Relaxed structures: MnIr3Al2

Films of MnIr3Al2 with (10-10) faces were cut to different thicknesses. Each has the bulk's composition, and bare surfaces. Indices refer to the conventional cell of the ordered crystal (P-3m1). On the cubic axes of the simpler crystal in which Al and Mn aren't told apart, (10-10) is of the type {211}. The in-plane lattice was held at the bulk's, and all atoms relaxed.

The (10-10) surface of MnIr3Al2 (P-3m1), 3.7 Å film, spin-polarized, relaxed in PBEsol:
6
Lattice="4.2309 0 0 0 5.187 0 0 0 15.4429" pbc="T T F"
Al 0 3.561 6.435
Ir 0 0.997 6.693
Mn 2.115 0 7.721
Ir 2.115 2.593 7.721
Ir 0 4.19 8.75
Al 0 1.626 9.008

The (10-10) surface of MnIr3Al2 (P-3m1), 3.7 Å film, spin-polarized, relaxed in r2SCAN (doubtful):
6
Lattice="4.2496 0 0 0 5.2208 0 0 0 15.4429" pbc="T T F"
Al 0 3.585 6.478
Ir 0 1.017 6.646
Mn 2.125 0 7.721
Ir 2.125 2.61 7.721
Ir 0 4.204 8.796
Al 0 1.636 8.965

The (10-10) surface of MnIr3Al2 (P-3m1), 7.3 Å film, spin-polarized, relaxed in PBEsol:
12
Lattice="4.2309 0 0 0 5.187 0 0 0 19.1072" pbc="T T F"
Al 0 3.59 6.585
Ir 0 0.983 6.75
Mn 2.115 5.165 7.529
Ir 2.115 2.649 7.704
Al 0 1.784 9.024
Ir 0 4.39 9.028
Ir 2.115 0.797 10.079
Al 2.115 3.403 10.083
Ir 0 2.538 11.403
Mn 0 0.022 11.578
Ir 2.115 4.204 12.357
Al 2.115 1.597 12.523

The (10-10) surface of MnIr3Al2 (P-3m1), 7.3 Å film, spin-polarized, relaxed in r2SCAN (doubtful):
12
Lattice="4.2496 0 0 0 5.2208 0 0 0 19.1072" pbc="T T F"
Al 0 3.631 6.573
Ir 0 1.046 6.681
Mn 2.125 0.008 7.544
Ir 2.125 2.675 7.699
Al 0 1.762 9.011
Ir 0 4.381 8.999
Ir 2.125 0.839 10.108
Al 2.125 3.459 10.097
Ir 0 2.546 11.408
Mn 0 5.212 11.563
Ir 2.125 4.174 12.426
Al 2.125 1.59 12.535

The (10-10) surface of MnIr3Al2 (P-3m1), 11.0 Å film, spin-polarized, relaxed in PBEsol:
18
Lattice="4.2309 0 0 0 5.187 0 0 0 22.7715" pbc="T T F"
Al 0 3.577 6.545
Ir 0 0.981 6.719
Mn 2.115 0 7.536
Ir 2.115 2.656 7.727
Al 0 1.753 8.988
Ir 0 4.347 8.993
Al 2.115 3.482 10.145
Ir 2.115 0.866 10.162
Mn 0 0 11.386
Ir 0 2.593 11.386
Al 2.115 1.705 12.627
Ir 2.115 4.321 12.609
Ir 0 0.84 13.779
Al 0 3.434 13.783
Ir 2.115 2.531 15.045
Mn 2.115 0 15.235
Ir 0 4.206 16.053
Al 0 1.61 16.226

The (10-10) surface of MnIr3Al2 (P-3m1), 11.0 Å film, spin-polarized, relaxed in r2SCAN:
18
Lattice="4.2496 0 0 0 5.2208 0 0 0 22.7715" pbc="T T F"
Al 0 3.595 6.548
Ir 0 1.009 6.67
Mn 2.125 5.216 7.536
Ir 2.125 2.663 7.707
Al 0 1.744 8.973
Ir 0 4.353 8.975
Al 2.125 3.505 10.141
Ir 2.125 0.886 10.15
Mn 0 0 11.386
Ir 0 2.61 11.386
Al 2.125 1.716 12.63
Ir 2.125 4.335 12.621
Ir 0 0.868 13.797
Al 0 3.477 13.799
Ir 2.125 2.558 15.065
Mn 2.125 0.005 15.236
Ir 0 4.212 16.101
Al 0 1.626 16.224

The (10-10) surface of MnIr3Al2 (P-3m1), 14.7 Å film, spin-polarized, relaxed in PBEsol:
24
Lattice="4.2309 0 0 0 5.187 0 0 0 26.4358" pbc="T T F"
Al 0 3.57 6.552
Ir 0 0.974 6.726
Mn 2.115 5.178 7.53
Ir 2.115 2.645 7.725
Al 0 1.753 8.999
Ir 0 4.348 8.999
Al 2.115 3.469 10.129
Ir 2.115 0.854 10.159
Mn 0 0.008 11.402
Ir 0 2.603 11.405
Al 2.115 1.681 12.583
Ir 2.115 4.281 12.602
Ir 0 0.906 13.834
Al 0 3.506 13.852
Ir 2.115 2.584 15.031
Mn 2.115 5.179 15.034
Al 0 1.718 16.307
Ir 0 4.333 16.277
Ir 2.115 0.839 17.437
Al 2.115 3.434 17.437
Ir 0 2.542 18.711
Mn 0 0.009 18.906
Ir 2.115 4.213 19.71
Al 2.115 1.617 19.883

The (10-10) surface of MnIr3Al2 (P-3m1), 14.7 Å film, spin-polarized, relaxed in r2SCAN:
24
Lattice="4.2496 0 0 0 5.2208 0 0 0 26.4358" pbc="T T F"
Al 0 3.586 6.546
Ir 0 0.996 6.668
Mn 2.125 5.203 7.532
Ir 2.125 2.646 7.697
Al 0 1.738 8.974
Ir 0 4.347 8.974
Ir 2.125 0.869 10.143
Al 2.125 3.487 10.121
Mn 0 0 11.398
Ir 0 2.61 11.393
Al 2.125 1.695 12.586
Ir 2.125 4.298 12.598
Ir 0 0.922 13.838
Al 0 3.526 13.85
Mn 2.125 0 15.037
Ir 2.125 2.611 15.043
Al 0 1.734 16.314
Ir 0 4.352 16.292
Ir 2.125 0.874 17.462
Al 2.125 3.483 17.461
Ir 0 2.574 18.739
Mn 0 0.018 18.903
Ir 2.125 4.225 19.768
Al 2.125 1.635 19.89
